Relaxed surfaces of In3GeBiAs2Sn (R3m)

Miller indices refer to the conventional cell with roughly a = 4.4 Å, c = 43.3 Å. A slab's termination, or an adsorbate's site, needn't be the most stable one. Unless it was free, the lattice is the bulk crystal's, which may come from another functional.

A (11-20) slab (10 As, 5 Bi, 5 Ge, 15 In and 5 Sn atoms), relaxed in r2SCAN:
40
Lattice="7.6689 0 0 2.5563 14.5801 0 0 0 23.3153" pbc="T T F"
Bi 7.509 13.394 6.571
Ge 7.553 2.895 6.951
As 5.081 9.654 7.12
As 2.528 6.125 7.17
In 7.316 0.241 7.438
In 7.417 10.73 7.743
In 4.856 7.17 7.842
Sn 2.286 3.616 7.858
In 6.567 14.396 9.175
Bi 3.887 13.362 9.264
Sn 6.579 3.406 9.433
In 1.383 6.946 9.445
In 3.95 10.454 9.401
Ge 4.042 2.485 9.47
As 6.527 6.067 9.535
As 9.065 9.602 9.489
Ge 7.785 2.541 11.658
Sn 2.676 3.376 11.658
As 2.659 6.068 11.658
In 5.198 6.977 11.658
As 5.181 9.635 11.658
In 7.754 10.458 11.658
Bi 7.707 13.37 11.658
In 2.712 14.453 11.658
Ge 4.042 2.485 13.846
As 6.527 6.067 13.78
As 9.065 9.602 13.826
Sn 6.579 3.406 13.883
In 1.383 6.946 13.87
In 3.95 10.454 13.914
Bi 3.887 13.362 14.051
In 6.567 14.396 14.14
Sn 2.286 3.616 15.457
In 4.856 7.17 15.473
In 7.417 10.73 15.572
In 7.316 0.241 15.877
As 2.528 6.125 16.146
As 5.081 9.654 16.195
Ge 7.553 2.895 16.365
Bi 7.509 13.394 16.744

A (1 0 -1 16) slab (10 As, 5 Bi, 5 Ge, 15 In and 5 Sn atoms), relaxed in r2SCAN with the first 8 atoms held:
40
Lattice="4.4277 0 0 0 25.1158 0 0 0 23.7527" pbc="T T F"
In 0 6.259 11.682
Ge 2.214 10.917 11.753
Sn 0 12.437 11.824
Bi 2.214 4.507 11.937
As 2.214 17.105 11.881
In 0 18.629 11.944
As 2.214 23.288 12.015
In 0 24.818 12.071
Ge 2.214 4.559 6.999
Bi 2.214 22.643 6.967
As 2.214 10.801 7.349
As 2.214 17.069 7.405
Sn 0 5.817 7.841
In 0 24.244 7.79
In 0 12.057 8.059
In 0 18.311 8.153
In 2.214 3.203 9.332
Ge 0 7.839 9.53
Bi 0 1.313 9.625
Sn 2.214 9.335 9.594
In 2.214 15.621 9.633
As 0 14.106 9.698
In 2.214 21.792 9.771
As 0 20.275 9.89
Ge 0 14.064 13.939
Bi 0 7.814 14.138
Sn 2.214 15.573 14.056
As 0 20.185 14.112
As 0 1.276 14.228
In 2.214 9.697 14.172
In 2.214 21.718 14.188
In 2.214 2.797 14.345
Sn 0 18.1 15.705
In 0 24.305 15.821
In 0 5.482 15.857
In 0 12.312 15.89
Ge 2.214 16.828 16.483
As 2.214 23.029 16.499
As 2.214 4.21 16.589
Bi 2.214 10.813 16.884

A (0001) slab (2 As, 1 Bi, 1 Ge, 3 In and 1 Sn atoms), relaxed in r2SCAN with the first 4 atoms held:
8
Lattice="4.4277 0 0 -2.2138 3.8345 0 0 0 26.1423" pbc="T T F"
Ge 0 2.556 11.101
Sn 2.214 1.278 11.926
As 2.214 1.278 14.589
In 0 0 15.423
Bi 0 0 6.946
In 0 2.556 8.436
As 0 0 18.13
In 0 2.556 18.882

A (11-23) slab (10 As, 5 Bi, 5 Ge, 15 In and 5 Sn atoms), relaxed in r2SCAN with the first 14 atoms held:
40
Lattice="7.6689 0 0 -1.2782 14.7472 0 0 0 25.2198" pbc="T T F"
As 1.278 9.198 10.862
In 3.834 10.031 10.989
Bi 3.834 12.896 11.424
In 6.391 14.107 11.607
Ge 0 1.976 12.005
Sn 2.556 2.791 12.129
As 2.556 5.424 12.528
In 5.113 6.248 12.653
As 5.113 8.865 13.051
In 0 9.699 13.177
Bi 0 12.564 13.612
In 2.556 13.775 13.796
Ge 3.834 1.643 14.193
Sn 6.391 2.459 14.317
Ge 7.373 2.894 7.432
In 6.751 0.275 7.92
As 2.38 6.073 8.07
Sn 2.121 3.485 8.413
As 4.882 9.621 8.552
In 4.695 7.039 8.896
Bi 0.019 13.351 8.93
In 2.854 14.297 9.049
In -0.443 10.497 9.329
Ge 3.872 2.138 9.858
Sn 6.395 3.132 9.951
As 6.412 5.747 10.402
In 1.286 6.579 10.458
As 6.434 5.101 14.654
In 1.294 5.962 14.835
As 1.4 8.573 15.124
In 3.895 9.615 15.347
Sn 2.136 2.541 15.99
Bi 3.659 12.411 16.164
In -0.916 13.598 16.23
In 4.808 6.117 16.465
Ge 7.444 1.508 16.683
As 2.477 4.933 16.996
In -0.205 9.606 16.954
As 5.108 8.501 17.489
Bi 1.066 12.072 17.928

A (0001) slab (6 As, 3 Bi, 3 Ge, 9 In and 3 Sn atoms), relaxed in r2SCAN with the first 12 atoms held:
24
Lattice="7.6689 0 0 3.8345 6.6415 0 0 0 26.1423" pbc="T T F"
Ge 2.556 0 11.101
Ge 6.391 2.214 11.101
Ge 2.556 4.428 11.101
Sn 5.113 0 11.926
Sn 1.278 2.214 11.926
Sn 5.113 4.428 11.926
As 5.113 0 14.589
As 1.278 2.214 14.589
As 5.113 4.428 14.589
In 0 0 15.423
In 3.834 2.214 15.423
In 7.669 4.428 15.423
Bi 0.001 0 6.938
Bi 3.834 2.213 6.938
Bi 7.669 4.428 6.938
In 2.556 0 8.444
In 6.391 2.214 8.441
In 2.556 4.428 8.441
As 0.117 0 18.131
As 3.776 2.113 18.131
As 7.61 4.529 18.131
In 6.391 2.214 18.303
In 2.556 4.428 18.303
In 2.556 0 19.794
